Relaxed surfaces of Sc2TcAl (Fm-3m)

Miller indices refer to the conventional cell with roughly a = 6.6 Å. A slab's termination, or an adsorbate's site, needn't be the most stable one. Unless it was free, the lattice is the bulk crystal's, which may come from another functional.

A (110) slab (14 Al, 28 Sc and 14 Tc atoms), relaxed in r2SCAN+rVV10:
56
Lattice="6.5846 0 0 0 9.312 0 0 0 28.868" pbc="T T F"
Sc 5.042 2.873 7.135
Sc 1.541 7.529 7.135
Sc 1.588 2.25 7.395
Sc 4.995 6.906 7.395
Al 3.669 0.226 7.483
Al 2.915 4.882 7.483
Tc 6.242 0.498 7.734
Tc 0.342 5.154 7.734
Tc 3.538 2.211 9.424
Tc 3.046 6.867 9.424
Sc 1.668 0.049 9.714
Al 6.362 2.193 9.667
Sc 4.915 4.705 9.714
Al 0.221 6.849 9.667
Sc 1.616 4.424 9.911
Sc 4.967 9.08 9.911
Sc 1.621 2.205 12.054
Sc 4.92 2.19 12.078
Tc 6.546 4.531 12.1
Sc 1.663 6.846 12.078
Sc 4.963 6.861 12.054
Tc 0.037 9.187 12.1
Al 3.338 4.524 12.158
Al 3.245 9.18 12.158
Tc 3.274 2.207 14.41
Al 6.578 2.204 14.41
Sc 1.641 4.525 14.41
Sc 4.969 4.53 14.41
Al 0.006 6.86 14.41
Tc 3.31 6.863 14.41
Sc 1.615 9.186 14.41
Sc 4.942 9.181 14.41
Sc 4.92 2.185 16.742
Al 3.337 4.517 16.662
Tc 6.547 4.525 16.72
Sc 1.663 6.841 16.742
Tc 0.036 9.181 16.72
Al 3.247 9.173 16.662
Sc 1.621 2.198 16.766
Sc 4.963 6.854 16.766
Sc 1.616 4.416 18.91
Sc 4.967 9.072 18.91
Sc 1.668 0.039 19.106
Sc 4.915 4.695 19.106
Al 6.363 2.184 19.153
Al 0.22 6.84 19.153
Tc 3.537 2.203 19.395
Tc 3.047 6.859 19.395
Tc 6.242 0.488 21.086
Tc 0.341 5.144 21.086
Al 3.668 0.215 21.337
Al 2.915 4.871 21.337
Sc 1.588 2.239 21.425
Sc 4.995 6.895 21.425
Sc 5.042 2.86 21.684
Sc 1.541 7.516 21.684

A (210) slab (7 Al, 14 Sc and 7 Tc atoms), relaxed in r2SCAN+rVV10:
28
Lattice="6.5846 0 0 -3.2923 7.3618 0 0 0 25.2065" pbc="T T F"
Sc 4.715 1.69 7.735
Al 1.584 2.143 7.825
Tc 0.018 0.174 8.528
Sc -1.74 5.153 8.814
Sc 1.632 5.256 8.823
Tc 3.279 3.037 9.589
Al -0.089 2.927 9.711
Sc 1.735 0.699 10.339
Sc 4.932 0.71 10.519
Tc -0.003 5.795 11.044
Al 3.299 5.903 11.013
Sc 1.635 3.701 11.84
Sc -1.647 3.715 11.913
Tc 0 1.472 12.603
Al 3.292 1.472 12.603
Sc -1.645 6.591 13.294
Sc 1.657 6.606 13.367
Al -0.007 4.403 14.193
Tc 3.296 4.512 14.163
Sc 1.653 2.235 14.687
Sc 4.849 2.246 14.867
Al 0.089 0.018 15.496
Tc 0.013 7.27 15.618
Sc 1.66 5.051 16.383
Sc -1.552 5.154 16.393
Tc -0.018 2.77 16.678
Al 5.001 0.801 17.381
Sc 1.869 1.254 17.472

A (111) slab (8 Al, 16 Sc and 8 Tc atoms), relaxed in r2SCAN+rVV10:
32
Lattice="4.656 0 0 0 8.0644 0 0 0 30.1065" pbc="T T F"
Al 0 3.33 7.922
Sc 0 6.138 8.204
Sc 2.328 1.466 8.416
Tc 2.328 4.089 9.144
Tc 0 0.18 9.541
Sc 2.328 6.751 10.215
Sc 0 2.686 10.476
Al 0 5.44 11.061
Al 2.328 1.279 11.309
Sc 2.328 4.073 12.146
Sc 0 8.055 12.292
Tc 2.328 6.723 13.139
Tc 0 2.698 13.178
Sc 0 5.394 14.035
Sc 2.328 1.333 14.128
Al 2.328 4.055 14.968
Al 0 8.042 15.139
Sc 0 2.699 15.978
Sc 2.328 6.703 16.072
Tc 2.328 1.334 16.928
Tc 0 5.373 16.967
Sc 2.328 4.042 17.815
Sc 0 8.024 17.96
Al 0 2.753 18.798
Al 2.328 6.656 19.046
Sc 2.328 1.347 19.631
Sc 0 5.345 19.891
Tc 2.328 3.852 20.566
Tc 0 8.008 20.963
Sc 0 2.566 21.69
Sc 2.328 5.959 21.903
Al 2.328 0.702 22.185

A (311) slab (14 Al, 28 Sc and 14 Tc atoms), relaxed in r2SCAN+rVV10:
56
Lattice="8.0644 0 0 2.6881 8.9156 0 0 0 28.7973" pbc="T T F"
Al 2.368 0.08 7.803
Sc 5.265 1.157 7.931
Sc 6.553 5.234 8.048
Tc 10.569 8.851 7.977
Al 4.058 6.566 8.479
Sc 8.222 2.306 8.895
Sc 9.337 6.886 8.933
Tc 6.641 7.712 9.304
Tc 5.572 3.224 9.578
Sc 2.926 4.058 9.677
Al 6.565 0.473 10.312
Sc 3.843 8.607 10.262
Al 8.178 4.747 10.412
Sc 3.854 1.204 10.741
Sc 5.418 5.702 10.914
Tc 2.656 6.403 11.364
Tc 1.38 2.166 11.461
Sc 6.755 2.812 11.948
Sc 8.057 7.287 11.892
Al 4.031 3.598 12.287
Al 5.422 8.121 12.548
Sc 8.017 0.002 12.949
Sc 1.384 4.464 12.923
Tc 5.335 0.792 13.349
Tc 6.73 5.286 13.427
Sc 4.006 6.055 13.845
Sc 2.715 1.645 13.942
Al 8.064 2.432 14.399
Al 9.409 6.889 14.399
Sc 5.35 3.218 14.856
Sc 6.747 7.724 14.952
Tc 2.73 4.071 15.449
Tc 4.023 8.493 15.37
Sc 8.112 4.861 15.848
Sc 6.68 0.399 15.874
Al 5.33 5.658 16.25
Al 4.033 1.265 16.511
Sc 1.31 2.051 16.85
Sc 2.696 6.492 16.906
Tc 6.685 2.697 17.337
Tc 8.097 7.376 17.434
Sc 5.335 8.077 17.883
Sc 4.21 3.659 18.056
Al 7.951 0.116 18.385
Al 1.5 4.39 18.485
Sc 6.909 5.171 18.535
Sc 5.139 0.805 19.12
Tc 2.492 1.639 19.219
Tc 4.111 6.066 19.493
Sc 7.907 2.557 19.902
Sc 9.48 6.893 19.864
Al 6.695 7.213 20.318
Sc 4.199 8.544 20.749
Tc 8.248 4.927 20.821
Sc 2.799 3.706 20.866
Al 5.697 4.783 20.994
